Relaxed structures from a DFT study of O on N's site next to O on N's site in BN (F-43m)

They can include metastable forms and reference structures, such as a clean host or a free molecule. Learned potentials proposed many of the starting structures, and made any amorphous part.

A periodic cell (B128N126O2), relaxed in DD-r2SCAN (22.4% exact exchange):
256
Lattice="-7.1836 7.1836 7.1836 7.1836 -7.1836 7.1836 7.1836 7.1836 -7.1836" pbc="T T T"
B 7.181 5.404 -5.405
N 6.281 6.286 -4.493
B 5.39 5.381 -3.597
B 3.595 7.18 -3.592
B 7.175 7.185 -3.589
B 5.382 8.983 -3.593
N 2.704 4.476 -2.693
N 6.301 4.467 -2.701
N 4.497 6.277 -2.695
N 8.076 6.283 -2.694
N 2.699 8.08 -2.696
N 6.281 8.081 -2.694
B 3.59 1.772 -1.769
B 1.799 3.584 -1.792
B 5.39 3.553 -1.796
B 8.996 3.609 -1.819
B 3.599 5.376 -1.798
B 7.182 5.377 -1.801
B 1.802 7.18 -1.801
B 5.391 7.178 -1.799
B 3.597 8.98 -1.802
B 1.806 10.786 -1.802
N 0.896 0.899 -0.895
N 11.662 0.901 -0.901
N 6.222 2.629 -0.898
N 2.692 2.692 -0.89
N 9.847 2.685 -0.921
N 0.899 4.486 -0.899
N 4.493 4.475 -0.902
N 8.072 4.46 -0.921
N 2.701 6.279 -0.905
N 6.288 6.275 -0.901
N 4.497 8.078 -0.905
N 2.699 9.879 -0.907
N 4.393 0.892 -0.774
B 10.76 0.003 -0.005
B 1.787 1.795 0.012
B 8.927 1.78 -0.028
B 12.563 1.798 -0.001
B 7.167 3.54 -0.028
B 3.587 3.589 0.01
B 10.763 3.589 -0.004
B 1.799 5.385 -0.006
B 5.39 5.373 -0.005
B 8.976 5.376 -0.004
B 3.604 7.179 -0.014
B 7.185 7.176 -0.001
B 1.807 8.982 -0.02
B 7.179 -0.062 0.062
B 3.54 -0.009 0.055
B 5.325 1.793 0.062
N 0.891 -0.89 0.895
N 4.472 -0.915 0.934
N 8.089 -0.923 0.941
N 11.665 -0.894 0.893
N 2.659 0.898 0.938
N 6.268 0.881 0.936
N 9.857 0.896 0.887
N 13.462 0.901 0.898
N 0.89 2.697 0.903
N 4.464 2.703 0.941
N 8.065 2.678 0.888
N 11.663 2.697 0.894
N 2.69 4.491 0.9
N 6.283 4.47 0.887
N 9.873 4.486 0.895
N 0.905 6.288 0.884
N 4.493 6.279 0.893
N 8.084 6.276 0.894
N 2.714 8.081 0.872
N 6.288 8.075 0.898
N 0.91 9.89 0.87
B 0.02 9.001 1.748
B 3.586 -1.8 1.811
B 7.185 -1.817 1.824
B 10.773 -1.795 1.795
B 1.777 0.005 1.813
B 5.375 -0.011 1.822
B 8.98 -0.006 1.807
B 12.563 0.003 1.793
B -0.01 1.8 1.8
B 3.57 1.798 1.824
B 7.172 1.786 1.806
B 10.763 1.797 1.789
B -1.801 3.602 1.8
B 1.788 3.595 1.8
B 5.381 3.593 1.807
B 8.973 3.586 1.789
B 0.002 5.393 1.786
B 3.592 5.387 1.795
B 7.184 5.376 1.789
B 1.826 7.189 1.758
B 5.389 7.177 1.793
B 3.607 8.978 1.778
B 1.805 10.785 1.775
N 0.956 8.1 2.626
N -0.881 9.936 2.626
N 4.491 -2.701 2.704
N 8.086 -2.709 2.709
N 2.686 -0.895 2.704
N 6.284 -0.908 2.712
N 9.882 -0.901 2.7
N 0.882 0.9 2.705
N 4.479 0.898 2.712
N 8.082 0.896 2.702
N 11.667 0.899 2.69
N -0.905 2.7 2.695
N 2.678 2.7 2.709
N 6.283 2.695 2.702
N 9.875 2.697 2.691
N -2.687 4.509 2.702
N 0.89 4.497 2.693
N 4.485 4.495 2.7
N 8.084 4.489 2.691
N -0.883 6.308 2.678
N 2.692 6.289 2.687
N 6.286 6.281 2.69
N -2.672 8.097 2.678
N 4.489 8.078 2.691
N 2.715 9.884 2.669
N 0.903 11.695 2.669
B 0.056 7.215 3.495
B -1.766 9.036 3.495
B 1.832 8.994 3.543
B 0.013 10.813 3.543
B 3.603 -3.59 3.589
B 1.797 -1.784 3.589
B 5.389 -1.801 3.601
B 8.986 -1.805 3.597
B 3.586 0.002 3.601
B 7.185 -0.004 3.598
B 1.783 1.8 3.602
B 5.383 1.798 3.598
B 8.982 1.798 3.591
B -3.587 3.605 3.592
B -0.009 3.6 3.597
B 3.582 3.599 3.597
B 7.184 3.595 3.591
B -1.782 5.43 3.62
B 1.781 5.397 3.588
B 5.383 5.392 3.592
B -3.55 7.199 3.62
B 3.584 7.187 3.587
B 7.186 7.179 3.59
B 5.388 8.972 3.595
B -3.584 10.762 3.588
O -0.672 8.308 4.135
O 1.003 9.984 4.364
N 2.704 -2.683 4.486
N 6.286 -2.701 4.496
N 4.49 -0.897 4.495
N 8.086 -0.904 4.492
N 2.685 0.899 4.496
N 6.286 0.9 4.492
N -2.693 2.698 4.488
N 0.889 2.699 4.495
N 4.483 2.699 4.492
N 8.087 2.7 4.488
N -4.475 4.506 4.491
N -0.901 4.499 4.499
N 2.679 4.501 4.491
N 6.283 4.496 4.488
N -2.635 6.346 4.531
N 0.863 6.313 4.481
N 4.48 6.294 4.488
N -4.482 8.08 4.499
N 2.67 8.098 4.483
N 6.284 8.078 4.49
N -2.668 9.844 4.481
N 4.486 9.873 4.49
B 7.183 -5.391 5.39
B 5.385 -3.596 5.39
B 3.596 -1.791 5.388
B 7.185 -1.801 5.388
B 1.79 -0.001 5.39
B 5.388 0.002 5.387
B -0.005 1.797 5.39
B 3.586 1.799 5.388
B 7.187 1.8 5.382
B -1.799 3.595 5.393
B 1.787 3.596 5.392
B 5.383 3.599 5.383
B -3.562 5.419 5.4
B -0.025 5.387 5.414
B 3.579 5.396 5.386
B 7.183 5.394 5.382
B -5.385 7.182 5.393
B 1.756 7.187 5.387
B 5.381 7.188 5.385
B 3.58 8.979 5.382
B -0.518 8.462 5.599
B -1.73 7.251 5.719
N 6.282 -4.492 6.287
N 4.484 -2.697 6.285
N 2.689 -0.902 6.285
N 6.286 -0.899 6.282
N 0.895 0.896 6.287
N 4.488 0.9 6.282
N 8.087 0.899 6.276
N -0.898 2.693 6.289
N 2.689 2.696 6.285
N 6.285 2.7 6.276
N -2.696 4.482 6.298
N 0.895 4.489 6.294
N 4.482 4.498 6.279
N 8.082 4.496 6.277
N -4.499 6.285 6.298
N 2.678 6.29 6.282
N 6.281 6.294 6.278
N 0.832 8.019 6.285
N -0.905 6.19 6.41
B 7.179 -7.178 7.181
B 7.181 -3.592 7.184
B 5.386 -1.796 7.181
B 3.591 -0.001 7.181
B 7.189 0.001 7.171
B -1.791 1.792 7.181
B 1.795 1.794 7.184
B 5.388 1.802 7.171
B -3.591 3.59 7.18
B -0.002 3.584 7.196
B 3.588 3.596 7.177
B 7.185 3.604 7.164
B -1.806 5.337 7.239
B -5.391 5.39 7.18
B 1.792 5.384 7.193
B 5.382 5.401 7.17
N 6.284 -2.69 8.079
N 4.492 -0.895 8.076
N 2.697 0.897 8.079
N 6.293 0.907 8.064
N -2.687 2.688 8.079
N 0.9 2.687 8.086
N 4.491 2.702 8.068
N -4.489 4.491 8.079
N -0.899 4.456 8.122
N 2.694 4.487 8.084
N 6.284 4.511 8.056
B 5.392 3.623 8.941
B 3.596 -1.79 8.984
B 1.805 -0.004 8.983
B 5.395 0.008 8.963
B 0.003 1.787 8.984
B 3.596 1.799 8.969
B -1.792 3.574 8.997
B 1.798 3.585 8.984
N 2.712 -0.89 9.885
N 0.903 0.892 9.879
N -0.897 2.679 9.889
N 2.7 2.687 9.877
N 4.492 4.489 9.871
B 1.808 -1.79 10.776
B 1.803 1.788 10.78
B 0.003 3.58 10.785
N 0.9 -0.896 11.672
N 0.902 2.686 11.679

A periodic cell (B128N126O2, charge +2), relaxed in r2SCAN:
256
Lattice="-7.2192 7.2192 7.2192 7.2192 -7.2192 7.2192 7.2192 7.2192 -7.2192" pbc="T T T"
B 7.223 5.417 -5.409
B 5.42 7.226 -5.405
N 4.513 4.516 -4.509
N 8.122 4.513 -4.511
N 6.322 6.323 -4.505
N 4.518 8.127 -4.505
B 3.609 3.611 -3.606
B 7.218 3.61 -3.609
B 10.828 3.609 -3.609
B 5.415 5.415 -3.604
B 9.025 5.408 -3.61
B 3.609 7.221 -3.604
B 7.223 7.211 -3.602
B 5.405 9.029 -3.602
N 4.511 2.707 -2.707
N 8.12 2.707 -2.707
N 2.706 4.512 -2.705
N 6.316 4.512 -2.705
N 4.512 6.318 -2.703
N 8.121 6.316 -2.705
N 2.706 8.122 -2.705
N 4.51 9.926 -2.705
B 7.22 1.806 -1.807
B 10.83 1.812 -1.801
B 5.413 3.607 -1.805
B 9.023 3.61 -1.804
B 3.606 5.412 -1.802
B 7.215 5.407 -1.801
B 5.401 7.207 -1.792
B 3.601 9.021 -1.801
B 1.804 10.829 -1.804
N 0.904 0.904 -0.899
N 11.735 0.906 -0.896
N 2.707 2.706 -0.901
N 6.317 2.704 -0.903
N 9.927 2.708 -0.901
N 4.509 4.509 -0.899
N 8.119 4.511 -0.901
N 2.703 6.315 -0.899
N 6.311 6.313 -0.896
N 4.507 8.117 -0.896
N 2.705 9.925 -0.901
N 0.902 11.733 -0.901
B 0.007 0.006 0.005
B 10.841 0.016 0.016
B 1.808 1.804 -0.005
B 5.42 1.798 -0.006
B 9.027 1.807 0.001
B 3.609 3.605 -0.005
B 7.219 3.605 0
B 1.799 5.415 -0.005
B 5.408 5.406 0.005
B 9.019 5.412 0.001
B 3.6 7.214 0.005
B 7.205 7.204 0.016
B 1.799 9.025 0
B 5.398 9.011 0.016
B 0.001 10.833 0.001
B 3.606 10.825 0.001
N 0.906 -0.899 0.907
N 11.736 -0.896 0.909
N -0.896 0.91 0.912
N 2.711 0.9 0.902
N 6.321 0.897 0.898
N 9.93 0.904 0.905
N 0.905 2.711 0.907
N 4.513 2.702 0.902
N 8.122 2.705 0.902
N 2.702 4.508 0.907
N 6.312 4.507 0.907
N 0.896 6.319 0.902
N 4.503 6.309 0.912
N 8.116 6.316 0.905
N 2.702 8.118 0.907
N 6.309 8.115 0.91
N 0.899 9.928 0.902
N 4.51 9.922 0.905
N -0.902 11.736 0.905
B 10.833 -1.799 1.815
B 1.816 -0.01 1.798
B 5.423 -0.009 1.798
B 9.028 0.001 1.809
B 0.005 1.811 1.801
B 3.628 1.785 1.785
B 7.225 1.8 1.801
B 10.83 1.81 1.81
B 1.804 3.61 1.79
B 5.423 3.598 1.798
B 9.023 3.61 1.804
B -0.02 5.434 1.785
B 3.602 5.408 1.801
B 7.216 5.409 1.81
B 1.792 7.229 1.798
B 5.406 7.212 1.814
B -0.006 9.031 1.801
B 3.603 9.022 1.81
B -1.805 10.834 1.809
B 1.804 10.829 1.804
N 8.122 -2.708 2.708
N 2.71 -0.905 2.706
N 6.319 -0.906 2.704
N 9.929 -0.901 2.71
N 0.909 0.913 2.719
N 4.516 0.897 2.703
N 8.123 0.9 2.706
N -0.893 2.715 2.719
N 2.705 2.708 2.718
N 6.318 2.703 2.706
N 9.926 2.708 2.708
N 0.902 4.511 2.718
N 4.5 4.504 2.719
N 8.12 4.511 2.708
N -0.908 6.322 2.703
N 2.698 6.306 2.719
N 6.309 6.311 2.714
N 0.897 8.124 2.706
N 4.505 8.115 2.714
N -0.906 9.929 2.706
N 2.705 9.926 2.708
B 7.218 -3.611 3.613
B 5.416 -1.809 3.607
B 9.024 -1.805 3.613
B 3.621 -0.015 3.6
B 7.222 -0.003 3.607
B 1.861 1.748 3.562
B 5.428 1.793 3.6
B 9.024 1.804 3.61
B 3.666 3.552 3.562
B 7.224 3.607 3.609
B 10.822 3.612 3.609
B -0.058 3.667 3.562
B -1.821 5.426 3.6
B 5.421 5.409 3.618
B 9.022 5.415 3.61
B 1.746 5.472 3.562
B -0.013 7.234 3.6
B 3.604 7.227 3.617
B 7.218 7.217 3.615
B -1.809 9.028 3.607
B 1.801 9.03 3.609
B 5.411 9.024 3.615
N 4.511 -4.512 4.514
N 8.12 -4.512 4.514
N 2.706 -2.707 4.512
N 6.316 -2.707 4.512
N 4.51 -0.902 4.509
N 8.12 -0.902 4.512
N -0.896 0.91 4.52
N 2.701 0.907 4.509
N 6.315 0.903 4.509
O 0.924 2.73 4.522
N 4.506 2.712 4.509
N 8.121 2.707 4.512
N -4.513 4.512 4.512
N -0.899 4.507 4.509
O 2.683 4.489 4.522
N 6.316 4.512 4.515
N -2.708 6.316 4.509
N 0.906 6.312 4.509
N 4.503 6.309 4.52
N -4.513 8.121 4.512
N -0.903 8.121 4.509
N 2.706 8.122 4.515
N 6.314 8.12 4.517
B 7.221 -5.412 5.417
B 5.413 -3.607 5.415
B 9.023 -3.61 5.414
B 3.607 -1.806 5.412
B 7.216 -1.803 5.412
B 1.799 -0.013 5.414
B 5.413 0 5.41
B 9.02 0 5.415
B 3.614 1.8 5.411
B 7.219 1.806 5.412
B -1.819 3.605 5.414
B 5.426 3.614 5.414
B -3.612 5.413 5.412
B -0.006 5.42 5.411
B 7.225 5.417 5.418
B -5.413 7.219 5.415
B -1.806 7.219 5.41
B 1.808 7.232 5.414
B 5.426 7.232 5.428
B -3.609 9.022 5.412
B -0.067 1.739 5.485
B 1.804 3.61 5.482
B 3.674 5.48 5.485
N 6.318 -4.509 6.32
N 4.509 -2.704 6.316
N 8.119 -2.706 6.318
N 2.701 -0.899 6.314
N 6.312 -0.899 6.314
N 0.895 0.906 6.315
N 4.504 0.909 6.311
N 8.117 0.904 6.316
N -0.9 2.701 6.315
N 2.698 2.716 6.304
N 6.312 2.712 6.314
N -2.704 4.507 6.314
N 0.91 4.504 6.304
N 4.507 4.518 6.315
N -4.51 6.315 6.316
N -0.897 6.31 6.311
N 2.712 6.313 6.315
N 6.32 6.321 6.323
N -2.704 8.118 6.314
N 0.906 8.118 6.314
B 5.419 -5.406 7.224
B 3.607 -3.605 7.219
B 7.217 -3.605 7.214
B 5.407 -1.798 7.213
B 3.603 0.002 7.217
B 7.211 0.007 7.213
B 1.794 1.801 7.235
B 5.411 1.81 7.217
B -0.005 3.6 7.235
B 3.613 3.62 7.235
B -5.411 5.413 7.219
B -1.804 5.409 7.217
B 1.814 5.418 7.235
B 5.429 5.427 7.235
B -3.604 7.213 7.213
B 0.004 7.217 7.217
N 4.514 -4.508 8.126
N 2.704 -2.705 8.121
N 6.314 -2.702 8.121
N 4.505 -0.897 8.117
N 2.7 0.907 8.118
N 6.31 0.908 8.117
N 0.899 2.705 8.124
N 4.506 2.713 8.118
N -4.511 4.51 8.121
N -0.899 4.506 8.118
N 2.708 4.514 8.124
N -2.703 6.311 8.117
N 0.907 6.312 8.118
B 5.403 -3.598 9.017
B 3.602 -1.8 9.02
B 1.798 -0.001 9.028
B 5.404 0.009 9.017
B -0.007 1.799 9.035
B 3.604 1.809 9.026
B -1.807 3.604 9.028
B 1.804 3.61 9.035
B -3.606 5.408 9.02
B 0.003 5.41 9.026
N 4.509 -2.703 9.925
N 2.703 -0.9 9.925
N 0.898 0.901 9.929
N 4.507 0.906 9.923
N -0.905 2.704 9.929
N 2.705 2.708 9.928
N -2.706 4.509 9.925
B 3.604 0.003 10.826
B 1.802 1.804 10.832
N 0.901 -0.902 11.734

A periodic cell (B128N126O2), relaxed in r2SCAN:
256
Lattice="-7.2192 7.2192 7.2192 7.2192 -7.2192 7.2192 7.2192 7.2192 -7.2192" pbc="T T T"
B 7.216 5.431 -5.432
N 6.312 6.317 -4.515
B 5.416 5.408 -3.615
B 3.613 7.216 -3.61
B 7.21 7.221 -3.607
B 5.409 9.027 -3.611
N 2.717 4.498 -2.706
N 6.332 4.489 -2.714
N 4.519 6.308 -2.709
N 8.116 6.314 -2.707
N 2.712 8.12 -2.709
N 6.312 8.121 -2.707
B 3.608 1.781 -1.778
B 1.808 3.602 -1.8
B 5.417 3.57 -1.805
B 9.042 3.628 -1.827
B 3.617 5.403 -1.806
B 7.218 5.404 -1.81
B 1.811 7.216 -1.81
B 5.418 7.214 -1.808
B 3.615 9.024 -1.811
B 1.814 10.839 -1.811
N 0.9 0.904 -0.9
N 11.719 0.906 -0.906
N 6.253 2.643 -0.902
N 2.706 2.705 -0.894
N 9.896 2.699 -0.926
N 0.904 4.508 -0.903
N 4.515 4.497 -0.906
N 8.112 4.483 -0.926
N 2.714 6.31 -0.909
N 6.319 6.306 -0.906
N 4.52 8.118 -0.91
N 2.713 9.928 -0.911
N 4.415 0.896 -0.779
B 10.813 0.003 -0.005
B 1.796 1.804 0.012
B 8.972 1.789 -0.028
B 12.625 1.807 -0.001
B 3.605 3.607 0.01
B 7.203 3.558 -0.028
B 10.816 3.607 -0.004
B 1.808 5.412 -0.006
B 5.417 5.4 -0.005
B 9.021 5.403 -0.004
B 3.622 7.214 -0.014
B 7.22 7.212 -0.001
B 1.816 9.027 -0.02
B 7.216 -0.062 0.062
B 3.558 -0.009 0.054
B 5.351 1.802 0.062
N 0.896 -0.894 0.899
N 4.494 -0.919 0.939
N 8.129 -0.927 0.945
N 11.723 -0.898 0.897
N 2.672 0.903 0.942
N 6.299 0.886 0.942
N 9.906 0.901 0.891
N 13.528 0.906 0.902
N 0.894 2.711 0.907
N 4.486 2.716 0.945
N 8.105 2.691 0.893
N 11.72 2.71 0.899
N 2.703 4.513 0.904
N 6.314 4.493 0.891
N 9.922 4.508 0.899
N 0.91 6.319 0.888
N 4.515 6.31 0.897
N 8.124 6.307 0.899
N 2.728 8.121 0.876
N 6.319 8.115 0.902
N 0.914 9.939 0.875
B 3.605 -1.809 1.82
B 7.221 -1.826 1.833
B 10.827 -1.804 1.804
B 1.786 0.006 1.822
B 5.402 -0.011 1.831
B 9.024 -0.006 1.817
B 12.626 0.003 1.802
B -0.01 1.809 1.809
B 3.588 1.807 1.833
B 7.208 1.795 1.815
B 10.816 1.806 1.798
B -1.81 3.62 1.809
B 1.797 3.613 1.809
B 5.407 3.611 1.817
B 9.017 3.604 1.798
B 0.002 5.419 1.794
B 3.609 5.413 1.804
B 7.22 5.403 1.798
B 1.835 7.224 1.767
B 5.416 7.212 1.802
B 0.02 9.045 1.756
B 3.625 9.022 1.787
B 1.814 10.839 1.784
N 0.96 8.139 2.64
N -0.886 9.985 2.64
N 4.513 -2.714 2.717
N 8.126 -2.722 2.723
N 2.699 -0.9 2.717
N 6.316 -0.913 2.725
N 9.931 -0.906 2.714
N 0.886 0.905 2.719
N 4.501 0.902 2.725
N 8.122 0.9 2.715
N 11.725 0.903 2.703
N -0.91 2.714 2.709
N 2.691 2.713 2.723
N 6.314 2.709 2.715
N 9.924 2.711 2.704
N -2.701 4.531 2.714
N 0.895 4.519 2.707
N 4.507 4.518 2.714
N 8.124 4.511 2.704
N -0.888 6.339 2.69
N 2.705 6.32 2.7
N 6.317 6.312 2.703
N -2.686 8.137 2.69
N 4.511 8.118 2.704
N 2.728 9.932 2.683
N 0.907 11.753 2.683
B 0.055 7.249 3.512
B -1.776 9.081 3.512
B 3.621 -3.607 3.606
B 1.806 -1.793 3.606
B 5.415 -1.81 3.619
B 9.03 -1.814 3.615
B 3.603 0.002 3.619
B 7.221 -0.004 3.616
B 1.792 1.809 3.619
B 5.41 1.807 3.616
B 9.026 1.807 3.609
B -3.605 3.622 3.61
B -0.009 3.618 3.615
B 3.599 3.617 3.615
B 7.22 3.613 3.609
B 1.79 5.423 3.606
B 5.41 5.419 3.609
B -1.791 5.457 3.638
B -3.568 7.234 3.638
B 3.602 7.222 3.604
B 7.221 7.215 3.608
B 1.842 9.037 3.56
B 5.415 9.016 3.613
B -3.602 10.815 3.606
B 0.012 10.867 3.56
O -0.681 8.345 4.157
O 1.006 10.031 4.388
N 2.718 -2.696 4.508
N 6.317 -2.715 4.518
N 4.512 -0.901 4.517
N 8.126 -0.908 4.515
N 2.699 0.904 4.518
N 6.318 0.904 4.514
N -2.707 2.711 4.51
N 0.893 2.712 4.517
N 4.505 2.713 4.515
N 8.127 2.713 4.51
N -4.497 4.528 4.513
N -0.905 4.521 4.521
N 2.693 4.523 4.513
N 6.314 4.518 4.51
N 0.867 6.344 4.503
N 4.502 6.325 4.511
N -4.504 8.12 4.521
N 2.683 8.138 4.505
N 6.315 8.118 4.512
N -2.681 9.892 4.503
N 4.509 9.922 4.512
N -2.65 6.375 4.551
B 7.219 -5.418 5.417
B 5.412 -3.614 5.417
B 3.614 -1.8 5.414
B 7.221 -1.809 5.415
B 1.799 -0.001 5.417
B 5.415 0.002 5.414
B -0.005 1.806 5.417
B 3.604 1.808 5.415
B 7.223 1.809 5.409
B -1.808 3.613 5.419
B 1.796 3.614 5.419
B 5.41 3.617 5.41
B -3.58 5.445 5.426
B -0.025 5.413 5.441
B 3.597 5.423 5.413
B 7.219 5.421 5.408
B -5.412 7.217 5.419
B 1.764 7.223 5.414
B 5.408 7.224 5.412
B 3.598 9.024 5.409
B -0.519 8.506 5.632
B -1.734 7.291 5.749
N 6.313 -4.514 6.318
N 4.507 -2.711 6.316
N 2.703 -0.907 6.316
N 6.318 -0.903 6.314
N 0.899 0.9 6.318
N 4.51 0.904 6.314
N 8.127 0.903 6.307
N -0.902 2.706 6.32
N 2.702 2.71 6.316
N 6.317 2.714 6.307
N -2.709 4.504 6.329
N 0.899 4.512 6.325
N 4.504 4.52 6.31
N 8.122 4.519 6.308
N -4.521 6.316 6.329
N 2.691 6.321 6.313
N 6.312 6.326 6.309
N 0.837 8.059 6.317
N -0.91 6.221 6.44
B 7.214 -7.213 7.216
B 7.216 -3.61 7.22
B 5.413 -1.805 7.217
B 3.608 0 7.217
B 7.225 0.001 7.207
B -1.8 1.801 7.216
B 1.803 1.803 7.22
B 5.415 1.811 7.207
B -3.608 3.608 7.215
B -0.002 3.602 7.231
B 3.606 3.614 7.213
B 7.221 3.622 7.199
B -5.417 5.417 7.215
B 1.801 5.411 7.229
B 5.408 5.428 7.205
B -1.815 5.364 7.274
N 6.315 -2.704 8.119
N 4.514 -0.899 8.116
N 2.71 0.902 8.119
N 6.325 0.911 8.104
N -2.7 2.702 8.119
N 0.905 2.7 8.126
N 4.513 2.716 8.108
N -4.512 4.514 8.119
N 2.707 4.509 8.124
N 6.315 4.534 8.096
N -0.903 4.478 8.161
B 3.614 -1.799 9.029
B 1.814 -0.004 9.028
B 5.421 0.008 9.007
B 0.003 1.796 9.028
B 3.613 1.808 9.014
B -1.8 3.592 9.041
B 1.807 3.603 9.028
B 5.418 3.641 8.986
N 2.725 -0.895 9.933
N 0.908 0.896 9.928
N -0.901 2.692 9.938
N 2.713 2.7 9.926
N 4.514 4.511 9.92
B 1.817 -1.799 10.829
B 1.812 1.797 10.834
B 0.003 3.598 10.839
N 0.905 -0.901 11.729
N 0.906 2.699 11.736
